Relaxed structures from a DFT study of the etch step *W + *OH + HF(g) → *W-F + H2O(g) (HF turning OH into H2O; once the site has reacted with 1 HF) on W(110), with half a layer of O in threefold hollows (2×1)

They can include metastable forms and reference structures, such as a clean host or a free molecule. Learned potentials proposed many of the starting structures, and made any amorphous part.

A slab (F2O7W64), relaxed in r2SCAN+rVV10 with the first 32 atoms held:
73
Lattice="10.9511 0 0 -3.6504 10.3248 0 0 0 25" pbc="T T F"
W 0.913 1.291 6
W 3.65 1.291 6
W 6.388 1.291 6
W 9.126 1.291 6
W 0 3.872 6
W 2.738 3.872 6
W 5.475 3.872 6
W 8.213 3.872 6
W -0.913 6.453 6
W 1.825 6.453 6
W 4.563 6.453 6
W 7.301 6.453 6
W -1.825 9.034 6
W 0.913 9.034 6
W 3.65 9.034 6
W 6.388 9.034 6
W 0 0 8.235
W 2.738 0 8.235
W 5.476 0 8.235
W 8.213 0 8.235
W -0.913 2.581 8.235
W 1.825 2.581 8.235
W 4.563 2.581 8.235
W 7.301 2.581 8.235
W -1.825 5.162 8.235
W 0.913 5.162 8.235
W 3.65 5.162 8.235
W 6.388 5.162 8.235
W -2.738 7.744 8.235
W 0 7.744 8.235
W 2.738 7.744 8.235
W 5.475 7.744 8.235
W 7.291 6.467 10.448
W 0.898 1.299 10.499
W 3.631 1.293 10.457
W 6.376 1.307 10.498
W 9.103 1.31 10.458
W -0.006 3.879 10.499
W 2.727 3.876 10.455
W 5.448 3.895 10.498
W 8.192 3.888 10.467
W 1.835 6.449 10.462
W -0.916 6.466 10.491
W 4.555 6.458 10.482
W -1.837 9.042 10.517
W 0.906 9.038 10.459
W 3.635 9.049 10.488
W 6.377 9.048 10.492
W 5.488 7.734 12.626
W 8.198 0.037 12.69
W 5.371 0.08 12.661
W 10.828 0.148 12.689
W 1.838 2.526 12.704
W 4.463 2.637 12.65
W 7.308 2.583 12.724
W 9.944 2.629 12.668
W 0.931 5.107 12.692
W 6.361 5.178 12.688
W 8.998 5.286 12.651
W 0.054 7.715 12.692
W 2.733 7.791 12.656
W 8.155 7.762 12.696
W -0.889 10.281 12.714
W 3.54 5.211 12.801
O 0.402 3.47 13.839
O 5.839 3.569 13.835
O -0.458 6.029 13.824
O -1.336 8.625 13.849
O 4.156 8.685 13.824
O 1.387 0.909 13.879
O 6.788 0.93 13.857
F 7.054 8.79 14.174
F 3.619 5.227 14.696
